Relaxed structures: Fm-3m BaF2(110) on Pnnm PtO2(110)

3 cells of BaF2(110) on 4 of PtO2(110), with [001] along [001]; the film is strained by +2.5% and −2.2% in the plane and −0.2% along its normal. The learned potential PET-MAD placed the film on the substrate, for up to three pairs of terminations. DFT then relaxed up to 6 Å on each side of the interface, with the rest of the substrate held and the rest of the film rigid, and the same atoms of each slab alone.

The interface (27 Ba, 54 F, 112 O and 56 Pt atoms), relaxed in r2SCAN+rVV10:
249
Lattice="6.3087 0 0 0 12.7651 0 0 0 56" pbc="T T F"
O 3.151 3.169 7.438
O 6.306 3.169 7.438
O 3.151 9.551 7.438
O 6.306 9.551 7.438
O 1.576 5.237 8.359
O 4.73 5.237 8.359
O 1.576 11.62 8.359
O 4.73 11.62 8.359
Pt 3.151 0.066 8.634
Pt 6.306 0.066 8.634
O 1.574 1.287 8.643
O 4.728 1.287 8.643
Pt 1.574 3.268 8.636
Pt 4.728 3.268 8.636
Pt 3.151 6.449 8.634
Pt 6.306 6.449 8.634
O 1.574 7.67 8.643
O 4.728 7.67 8.643
Pt 1.574 9.65 8.636
Pt 4.728 9.65 8.636
O 3.152 3.429 9.891
O 6.306 3.429 9.891
O 3.152 9.812 9.891
O 6.306 9.812 9.891
O 0 6.037 10.629
O 3.154 6.037 10.629
O 0 12.42 10.629
O 3.154 12.42 10.629
O 1.577 1.908 11.525
O 4.731 1.908 11.525
O 1.577 8.29 11.525
O 4.731 8.29 11.525
Pt 3.154 3.126 11.845
Pt 6.308 3.126 11.845
Pt 1.577 6.321 11.847
Pt 4.731 6.321 11.847
Pt 3.154 9.508 11.845
Pt 6.308 9.508 11.845
Pt 1.577 12.704 11.847
Pt 4.731 12.704 11.847
O 1.576 4.341 12.154
O 4.73 4.341 12.154
O 1.576 10.723 12.154
O 4.73 10.723 12.154
O 0 0.242 13.058
O 3.154 0.242 13.058
O 0 6.625 13.058
O 3.154 6.625 13.058
O 0 2.8 13.827
O 3.154 2.8 13.827
O 0 9.182 13.827
O 3.154 9.182 13.827
O 1.577 5.104 14.719
O 4.731 5.104 14.719
O 1.577 11.486 14.719
O 4.731 11.486 14.719
Pt 1.577 3.125 15.038
Pt 4.731 3.125 15.038
Pt 0 6.316 15.038
Pt 3.154 6.316 15.038
Pt 1.577 9.508 15.038
Pt 4.731 9.508 15.038
Pt 0 12.699 15.038
Pt 3.154 12.699 15.038
O 1.577 1.146 15.357
O 4.731 1.146 15.357
O 1.577 7.529 15.357
O 4.731 7.529 15.357
O 0 3.45 16.249
O 3.154 3.45 16.249
O 0 9.833 16.249
O 3.154 9.833 16.249
O 0 6.008 17.019
O 3.154 6.008 17.019
O 0 12.39 17.019
O 3.154 12.39 17.019
O 1.577 1.929 17.911
O 4.731 1.929 17.911
O 1.577 8.312 17.911
O 4.731 8.312 17.911
Pt 0 3.142 18.23
Pt 3.154 3.142 18.23
Pt 1.577 6.333 18.23
Pt 4.731 6.333 18.23
Pt 0 9.524 18.23
Pt 3.154 9.524 18.23
Pt 1.577 12.715 18.23
Pt 4.731 12.715 18.23
O 1.577 4.354 18.549
O 4.731 4.354 18.549
O 1.577 10.737 18.549
O 4.731 10.737 18.549
O 0 0.276 19.441
O 3.154 0.276 19.441
O 0 6.658 19.441
O 3.154 6.658 19.441
O 0 2.833 20.21
O 3.154 2.833 20.21
O 0 9.215 20.21
O 3.154 9.215 20.21
O 1.577 5.137 21.102
O 4.731 5.137 21.102
O 1.577 11.519 21.102
O 4.731 11.519 21.102
Pt 1.577 3.158 21.421
Pt 4.731 3.158 21.421
Pt 0 6.349 21.421
Pt 3.154 6.349 21.421
Pt 1.577 9.541 21.421
Pt 4.731 9.541 21.421
Pt 0 12.732 21.421
Pt 3.154 12.732 21.421
O 1.577 1.179 21.74
O 4.731 1.179 21.74
O 1.577 7.562 21.74
O 4.731 7.562 21.74
O 0 3.483 22.632
O 3.154 3.483 22.632
O 0 9.866 22.632
O 3.154 9.866 22.632
O 0 6.041 23.401
O 3.154 6.041 23.401
O 0 12.423 23.401
O 3.154 12.423 23.401
O 1.577 1.933 24.286
O 4.731 1.933 24.283
O 1.577 8.325 24.319
O 4.731 8.325 24.311
Pt 3.155 3.142 24.597
Pt 6.307 3.142 24.597
Pt 1.577 6.338 24.627
Pt 4.731 6.339 24.623
Pt 3.156 9.54 24.621
Pt 6.306 9.54 24.621
Pt 1.577 12.722 24.59
Pt 4.731 12.723 24.59
O 1.577 4.353 24.906
O 4.731 4.355 24.907
O 1.577 10.758 24.962
O 4.731 10.76 24.957
O 0.003 0.209 25.796
O 3.151 0.209 25.796
O 3.161 6.631 25.854
O 6.301 6.631 25.854
O 3.161 2.802 26.549
O 6.299 2.803 26.549
O 3.164 9.272 26.583
O 6.298 9.274 26.584
O 1.576 5.057 27.472
O 4.731 5.055 27.493
Pt 1.575 3.082 27.752
Pt 4.73 3.083 27.777
Pt 0 6.263 27.808
Pt 3.153 6.263 27.808
Pt 1.577 9.469 27.797
Pt 4.731 9.45 27.832
Pt 3.16 12.67 27.8
Pt 6.299 12.669 27.8
O 4.729 11.441 27.948
O 1.576 11.449 27.964
O 4.73 1.113 28.14
O 1.576 7.484 28.105
O 4.731 7.472 28.146
O 1.575 1.114 28.154
O 0.003 3.265 28.968
O 3.148 3.265 28.968
O 0.018 9.524 29.038
O 3.135 9.522 29.038
F 0.091 6.04 29.8
F 3.06 6.041 29.8
Ba 1.571 8.253 31.017
Ba 1.571 3.664 31.081
Ba 1.57 12.305 31.328
F 0.119 1.638 31.422
F 3.021 1.637 31.42
F 0.154 10.226 31.615
F 2.986 10.227 31.613
F 0.046 3.96 33.248
F 3.093 3.959 33.249
F 0.057 7.865 33.23
F 3.082 7.866 33.231
Ba 4.724 1.696 33.316
Ba 4.723 5.931 33.446
Ba 4.723 10.174 33.396
F 3.155 12.345 33.474
F 6.291 12.345 33.474
F 3.156 1.735 35.54
F 6.289 1.735 35.54
Ba 1.569 3.801 35.52
F 3.189 5.931 35.528
F 6.257 5.931 35.529
Ba 1.569 8.058 35.501
F 3.14 10.14 35.564
F 6.306 10.14 35.564
Ba 1.569 12.326 35.555
Ba 4.723 1.679 37.716
F 0.004 3.808 37.716
F 3.133 3.806 37.716
Ba 4.723 5.934 37.716
F 0.004 8.063 37.716
F 3.133 8.061 37.716
Ba 4.723 10.189 37.716
F 0.004 12.318 37.716
F 3.133 12.316 37.716
F 3.159 1.68 39.889
F 6.287 1.678 39.888
Ba 1.569 3.807 39.888
F 3.159 5.935 39.889
F 6.287 5.933 39.888
Ba 1.569 8.062 39.888
F 3.159 10.19 39.889
F 6.287 10.188 39.888
Ba 1.569 12.317 39.888
Ba 4.723 1.679 42.061
F 0.004 3.808 42.061
F 3.133 3.806 42.06
Ba 4.723 5.934 42.061
F 0.004 8.063 42.061
F 3.133 8.061 42.06
Ba 4.723 10.189 42.061
F 0.004 12.318 42.061
F 3.133 12.316 42.06
Ba 1.569 3.806 44.219
Ba 1.569 8.061 44.219
Ba 1.569 12.316 44.219
F 3.172 1.678 44.255
F 6.279 1.677 44.254
F 3.172 5.933 44.255
F 6.279 5.932 44.254
F 3.172 10.188 44.255
F 6.279 10.187 44.254
F 0.019 3.803 46.409
F 3.119 3.803 46.407
F 0.019 8.058 46.409
F 3.119 8.058 46.407
F 0.019 12.313 46.409
F 3.119 12.313 46.407
Ba 4.723 1.675 46.5
Ba 4.723 5.93 46.5
Ba 4.723 10.186 46.5
Ba 1.569 3.8 48.462
Ba 1.569 8.055 48.462
Ba 1.569 12.31 48.462
F 0.092 1.672 48.564
F 3.044 1.672 48.561
F 0.092 5.927 48.564
F 3.044 5.927 48.561
F 0.092 10.182 48.564
F 3.044 10.182 48.561

The strained slab of Fm-3m BaF2(110) alone (27 Ba and 54 F atoms), relaxed in r2SCAN+rVV10:
81
Lattice="6.3087 0 0 0 12.7651 0 0 0 30.72" pbc="T T F"
F 0.089 1.672 6.685
F 3.038 1.671 6.686
F 0.086 5.928 6.689
F 3.038 5.929 6.682
F 0.089 10.183 6.687
F 3.037 10.182 6.688
Ba 1.565 3.799 6.786
Ba 1.563 8.056 6.786
Ba 1.564 12.31 6.787
Ba 4.718 1.676 8.748
Ba 4.718 5.931 8.745
Ba 4.718 10.186 8.748
F 0.013 3.803 8.84
F 3.116 3.803 8.841
F 0.012 8.059 8.842
F 3.116 8.058 8.841
F 0.013 12.313 8.842
F 3.116 12.314 8.843
F 3.166 1.679 10.997
F 6.272 1.677 10.999
Ba 1.563 3.805 11.033
F 3.166 5.932 10.997
F 6.271 5.932 10.997
Ba 1.563 8.059 11.033
F 3.165 10.187 10.997
F 6.272 10.187 10.998
Ba 1.563 12.315 11.033
Ba 4.717 1.679 13.19
F 3.127 3.805 13.19
F 6.307 3.808 13.19
Ba 4.717 5.934 13.19
F 3.127 8.061 13.19
F 6.307 8.063 13.19
Ba 4.717 10.189 13.19
F 3.127 12.316 13.19
F 6.307 12.318 13.19
F 3.153 1.68 15.363
F 6.281 1.678 15.362
Ba 1.563 3.807 15.362
F 3.153 5.935 15.363
F 6.281 5.933 15.362
Ba 1.563 8.062 15.362
F 3.153 10.19 15.363
F 6.281 10.188 15.362
Ba 1.563 12.317 15.362
Ba 4.717 1.679 17.535
F 3.127 3.805 17.535
F 6.307 3.808 17.535
Ba 4.717 5.934 17.535
F 3.127 8.061 17.535
F 6.307 8.063 17.535
Ba 4.717 10.189 17.535
F 3.127 12.316 17.535
F 6.307 12.318 17.535
F 3.167 1.678 19.729
F 6.273 1.677 19.728
Ba 1.563 3.806 19.693
F 3.167 5.933 19.729
F 6.273 5.932 19.728
Ba 1.563 8.061 19.693
F 3.167 10.188 19.729
F 6.273 10.187 19.728
Ba 1.563 12.316 19.693
F 0.014 3.803 21.883
F 3.114 3.803 21.881
F 0.014 8.058 21.883
F 3.114 8.058 21.881
F 0.014 12.313 21.883
F 3.114 12.313 21.881
Ba 4.717 1.675 21.974
Ba 4.717 5.93 21.974
Ba 4.717 10.185 21.974
Ba 1.564 3.8 23.936
Ba 1.564 8.055 23.936
Ba 1.564 12.31 23.936
F 0.087 1.672 24.038
F 3.038 1.672 24.035
F 0.087 5.927 24.038
F 3.038 5.927 24.035
F 0.087 10.182 24.038
F 3.038 10.182 24.035
